Relaxed structures: In0.1875Ga0.8125As0.3125Sb0.6875/In0.5Al0.0625Ga0.4375As on AlAs0.4375Sb0.5625(001)

Each layer is strained to the substrate's lattice, and an alloy is one quasirandom cell.

Bulk In0.1875Ga0.8125As0.3125Sb0.6875, strained in its (001) plane (5 As, 13 Ga, 3 In and 11 Sb atoms), relaxed in r2SCAN+rVV10:
32
Lattice="8.4089 0 0 0 8.4089 0 0 0 12.2682" pbc="T T T"
Ga 4.227 4.291 0.66
Ga 4.243 8.328 0.69
In 8.394 0.04 0.795
Ga 8.398 4.161 0.754
Sb 2.152 4.2 2.271
Sb 6.265 4.181 2.295
Sb 2.231 0 2.389
Sb 6.191 0.012 2.403
Ga 2.255 2.138 3.943
Ga 6.165 2.116 3.924
Ga 2.136 6.266 3.884
Ga 6.277 6.281 3.855
Sb 8.385 2.166 5.336
Sb 8.391 6.243 5.37
As 4.24 2.102 5.454
Sb 4.225 6.307 5.461
Ga 4.299 4.107 6.88
Ga 4.23 0.1 6.958
Ga 8.27 4.196 6.975
In 8.389 0.009 7.071
Sb 2.122 4.127 8.324
As 2.235 0.094 8.425
As 6.238 4.202 8.413
As 6.174 0.002 8.51
Ga 6.254 2.127 9.811
Ga 2.149 2.048 9.878
Ga 6.175 6.286 9.879
In 2.235 6.37 9.944
Sb 8.394 2.164 11.326
Sb 8.308 6.237 11.43
Sb 4.218 2.103 11.459
As 4.314 6.314 11.522

Bulk In0.5Al0.0625Ga0.4375As, strained in its (001) plane (1 Al, 16 As, 7 Ga and 8 In atoms), relaxed in r2SCAN+rVV10:
32
Lattice="8.4089 0 0 0 8.4089 0 0 0 11.5726" pbc="T T T"
In 0.037 4.243 0.666
Ga 4.165 4.243 0.669
In 0.043 8.367 0.671
In 4.166 8.37 0.676
As 6.198 4.207 2.05
As 6.31 0.003 2.168
As 2.21 4.311 2.171
As 2.103 8.298 2.29
In 2.137 2.136 3.672
In 6.264 2.143 3.667
Ga 2.141 6.266 3.675
In 6.271 6.271 3.664
As 0.104 6.198 5.062
As 8.405 2.209 5.172
As 4.101 6.306 5.176
As 4.2 2.098 5.285
Ga 0.034 4.237 6.546
Ga 4.174 4.233 6.563
In 0.032 8.376 6.56
Ga 4.167 8.376 6.58
As 6.31 4.313 7.852
As 2.104 4.207 7.955
As 6.2 8.304 7.961
As 2.205 0.005 8.064
Ga 2.136 6.275 9.35
Al 6.274 6.273 9.338
Ga 2.14 2.141 9.365
In 6.274 2.139 9.352
As 8.407 6.306 10.619
As 0.11 2.1 10.738
As 4.205 6.2 10.735
As 4.098 2.207 10.852

A superlattice of the two layers (1 Al, 30 As, 29 Ga, 18 In and 18 Sb atoms), relaxed in r2SCAN:
96
Lattice="8.4089 0 0 0 8.4089 0 0 0 35.7681" pbc="T T T"
In 0.04 0.013 0.771
Ga 0.027 4.192 0.839
Ga 4.179 4.226 0.791
Ga 4.157 8.378 0.811
Sb 6.276 4.208 2.337
Sb 6.219 -0.001 2.379
Sb 2.136 4.177 2.403
Sb 2.183 0.024 2.507
Ga 6.184 2.106 3.918
Ga 6.274 6.305 3.884
Ga 2.129 6.27 3.951
Ga 2.228 2.138 4.056
Sb 8.356 2.165 5.396
Sb 8.378 6.247 5.409
As 4.264 2.097 5.473
Sb 4.23 6.317 5.491
Ga 4.311 4.107 6.892
Ga 4.236 0.102 6.977
Ga 8.26 4.204 7.003
In 8.381 0.005 7.105
Sb 2.124 4.13 8.327
As 2.238 0.093 8.43
As 6.237 4.21 8.427
As 6.168 0.001 8.522
Ga 6.252 2.129 9.798
Ga 2.151 2.046 9.87
Ga 6.176 6.291 9.875
In 2.232 6.374 9.949
Sb 8.389 2.144 11.298
Sb 4.225 2.111 11.435
Sb 8.298 6.259 11.425
As 4.323 6.315 11.504
Ga 4.234 4.294 12.9
Ga 4.268 8.337 12.912
Ga 8.388 4.151 12.957
In 8.364 0.055 13.076
Sb 2.132 4.206 14.453
Sb 6.282 4.167 14.517
Sb 2.257 0.01 14.576
Sb 6.159 0.037 14.692
Ga 2.132 6.273 16.04
Ga 2.265 2.151 16.102
Ga 6.28 6.255 16.073
Ga 6.146 2.161 16.219
Sb 0.038 2.108 17.515
Sb 0.01 6.301 17.531
Sb 4.195 6.208 17.622
As 4.161 2.219 17.686
In 4.177 0.067 19.21
Ga 4.176 4.152 19.214
In 0.038 0 19.29
In 0.036 4.202 19.294
As 6.183 4.175 20.627
As 6.291 0.022 20.743
As 2.235 4.266 20.734
As 2.131 8.323 20.845
Ga 2.165 6.261 22.199
In 6.254 6.267 22.2
In 2.144 2.126 22.263
In 6.264 2.138 22.258
As 0.109 6.191 23.569
As -0.001 2.203 23.736
As 4.102 6.301 23.719
As 4.204 2.094 23.858
Ga 0.039 4.244 25.075
Ga 4.177 4.235 25.106
In 0.036 8.356 25.084
Ga 4.171 8.366 25.12
As 6.317 4.315 26.375
As 2.104 4.209 26.476
As 6.208 8.297 26.481
As 2.205 8.406 26.582
Al 6.28 6.272 27.847
Ga 2.142 2.139 27.87
In 6.279 2.135 27.859
Ga 2.137 6.273 27.856
As 0.001 6.303 29.113
As 0.113 2.096 29.234
As 4.208 6.2 29.221
As 4.099 2.2 29.349
In 0.038 4.242 30.719
Ga 4.168 4.248 30.715
In 0.047 8.36 30.724
In 4.166 8.358 30.737
As 6.198 4.21 32.088
As 2.212 4.32 32.205
As 6.316 8.403 32.211
As 2.099 8.281 32.338
In 2.146 2.138 33.669
In 6.255 2.142 33.683
Ga 2.13 6.254 33.728
In 6.291 6.265 33.703
As 0.004 2.23 35.148
As 0.102 6.181 35.136
As 4.111 6.302 35.197
As 4.191 2.095 35.282
